Relaxed structures from a DFT study of the 180° domain wall on (10-10) in wurtzite Ga0.870Sc0.130N

They can include metastable forms and reference structures, such as a clean host or a free molecule. Learned potentials proposed many of the starting structures, and made any amorphous part.

The alloy with the wall at one place (Ga94N108Sc14), relaxed in r2SCAN+rVV10:
216
Lattice="10.3919 0 0 0 9.6638 0 0.0219 1.621 25.1981" pbc="T T T"
N 8.103 2.429 0.947
N 8.124 8.677 0.941
Sc 10.229 8.74 0.935
N 2.746 8.751 0.948
N 2.841 2.342 0.964
Ga 4.828 2.337 0.99
Ga 10.077 2.372 0.991
Ga 4.886 5.539 1
Ga 10.057 5.524 1.03
Ga 4.793 8.766 0.995
N 8.083 5.549 1.122
N 2.913 5.554 1.058
Ga 2.236 0.739 1.867
N 5.401 0.718 1.854
Sc 7.483 0.712 1.875
N 0.303 3.941 1.915
Ga 2.249 3.95 1.88
N 5.494 3.927 1.892
Ga 7.444 3.945 1.923
Ga 2.265 7.122 1.943
N 5.477 7.163 1.875
Ga 7.448 7.162 1.918
N 0.276 0.818 1.964
N 0.335 7.041 1.985
N 2.902 0.628 3.677
Ga 4.843 0.7 3.714
N 2.92 4.004 3.692
Ga 4.857 3.959 3.745
Ga 4.852 7.15 3.735
Ga 10.035 0.744 3.812
N 8.063 3.924 3.775
Ga 10.023 3.936 3.77
Ga 10.041 7.133 3.792
N 2.896 7.164 3.786
N 8.089 7.164 3.778
N 8.096 0.73 3.863
N 5.534 8.765 4.551
Sc 2.311 2.321 4.705
N 5.436 2.323 4.691
Ga 7.429 2.336 4.715
N 0.239 2.352 4.72
N 0.287 5.53 4.707
Ga 2.253 5.538 4.653
Ga 7.451 5.547 4.672
N 5.498 5.554 4.67
N 0.268 8.766 4.693
Ga 2.235 8.769 4.663
Ga 7.473 8.766 4.689
N 8.076 2.359 6.54
N 2.918 5.443 6.474
Ga 4.863 5.503 6.527
N 8.074 5.53 6.514
Ga 10.026 5.534 6.547
Sc 4.946 8.8 6.531
N 2.877 8.867 6.495
Ga 10.028 2.346 6.562
Ga 4.861 2.356 6.595
N 8.017 8.769 6.575
Ga 10.006 8.778 6.552
N 2.921 2.328 6.681
N 0.276 0.724 7.466
Ga 2.239 0.73 7.507
Ga 7.47 0.779 7.475
N 0.288 3.944 7.487
Ga 2.251 3.934 7.497
N 5.503 3.948 7.483
Ga 7.45 3.945 7.464
Sc 2.276 7.146 7.457
N 5.476 7.058 7.529
Ga 7.45 7.102 7.472
N 0.202 7.16 7.462
N 5.531 0.823 7.554
N 8.142 0.833 9.273
Ga 10.076 0.752 9.326
Ga 4.851 3.948 9.33
N 8.093 3.936 9.292
Ga 10.046 3.944 9.334
N 2.895 3.969 9.333
N 8.102 7.058 9.291
Ga 10.043 7.13 9.328
N 2.861 0.713 9.366
Ga 4.826 0.748 9.363
N 2.9 7.142 9.422
Ga 4.847 7.132 9.38
Ga 2.259 2.366 10.243
Ga 7.452 2.365 10.223
Ga 7.448 5.497 10.225
Sc 7.501 8.799 10.232
N 0.304 2.348 10.263
N 5.493 2.349 10.259
N 0.309 5.542 10.256
Ga 2.259 5.54 10.298
N 5.487 5.53 10.289
N 0.255 8.769 10.256
Ga 2.241 8.751 10.277
N 5.424 8.78 10.257
N 8.134 5.44 12.027
N 8.071 2.342 12.07
Ga 10.029 2.339 12.108
N 2.933 2.44 12.054
Ga 4.873 2.371 12.1
N 2.874 5.54 12.146
Ga 4.83 5.539 12.13
Ga 10.069 5.52 12.102
N 2.88 8.69 12.1
Ga 4.83 8.752 12.112
Ga 10.061 8.793 12.142
N 8.12 8.851 12.187
N 0.295 3.928 13.048
N 5.504 3.949 13.046
Ga 7.46 3.921 13.007
Ga 2.246 3.952 13.04
N 0.268 7.149 13.045
Ga 2.239 7.135 13.045
N 5.411 7.152 13.049
N 0.248 10.409 13.043
N 5.442 10.395 13.034
Ga 7.434 10.445 13.03
Sc 7.491 7.104 13.051
Sc 2.31 10.412 13.051
N 8.112 10.527 14.843
N 2.903 3.935 14.891
Ga 4.848 3.939 14.888
N 8.109 3.949 14.85
Ga 10.057 3.941 14.909
Ga 10.09 7.132 14.937
N 2.861 7.163 14.912
Ga 4.814 7.158 14.909
Ga 4.853 10.398 14.926
Ga 10.049 10.432 14.904
N 8.167 7.044 14.98
N 2.92 10.393 15.027
N 0.304 2.349 15.812
N 5.466 2.346 15.789
Ga 2.291 2.353 15.829
Ga 7.449 2.398 15.76
N 0.318 5.528 15.806
Ga 2.291 5.536 15.794
N 5.461 5.544 15.767
Ga 7.457 5.486 15.795
N 0.25 8.792 15.812
Ga 2.279 8.774 15.826
N 5.428 8.773 15.777
Sc 7.529 8.797 15.802
Ga 5.531 2.354 17.749
N 7.503 2.418 17.689
Ga 5.513 5.518 17.721
N 7.485 5.452 17.72
Ga 5.49 8.784 17.724
Ga 0.379 2.344 17.77
N 2.361 2.349 17.77
Ga 0.39 5.534 17.76
N 2.366 5.532 17.752
Ga 0.393 8.783 17.782
N 2.369 8.778 17.77
N 7.459 8.779 17.818
N 4.902 7.149 18.548
Ga 8.159 3.931 18.641
Ga 2.957 7.151 18.622
Ga 2.975 10.401 18.643
Ga 2.975 3.939 18.657
N 4.915 3.938 18.679
N 10.117 3.946 18.657
Sc 8.163 7.112 18.687
N 10.239 7.152 18.662
N 4.941 10.399 18.675
Sc 8.138 10.442 18.704
N 10.21 10.394 18.667
Ga 0.368 3.943 20.511
N 2.318 3.923 20.494
Ga 5.576 3.917 20.537
N 7.538 3.923 20.509
Ga 0.417 7.154 20.53
N 2.399 7.159 20.529
Ga 0.394 10.399 20.531
N 2.343 10.416 20.497
Sc 5.475 7.166 20.558
Ga 5.554 10.419 20.574
N 7.537 7.155 20.662
N 7.492 10.413 20.663
Ga 2.979 2.344 21.433
N 10.121 2.35 21.422
Ga 2.952 5.492 21.435
N 10.146 5.549 21.445
Ga 2.955 8.831 21.425
N 10.139 8.766 21.407
N 4.929 2.347 21.477
Ga 8.16 2.35 21.503
N 4.889 5.44 21.511
Ga 8.181 5.515 21.454
Ga 8.17 8.794 21.484
N 4.886 8.882 21.527
N 2.3 8.867 23.238
N 2.331 2.34 23.283
Ga 5.566 2.335 23.348
Ga 0.389 2.355 23.263
N 7.512 5.433 23.258
Ga 0.369 5.527 23.315
N 2.303 5.454 23.255
Ga 5.575 5.485 23.327
Ga 0.367 8.782 23.26
Ga 5.573 8.84 23.347
N 7.509 8.873 23.298
N 7.518 2.343 23.358
N 10.152 10.404 24.068
Ga 2.947 3.916 24.197
N 4.927 3.925 24.245
Ga 8.176 3.932 24.212
N 10.158 3.925 24.216
Sc 2.923 7.167 24.208
N 5.086 7.157 24.236
N 10.224 7.167 24.245
Ga 2.93 10.411 24.175
Ga 8.19 10.403 24.196
Sc 8.058 7.151 24.262
N 4.906 10.409 24.251
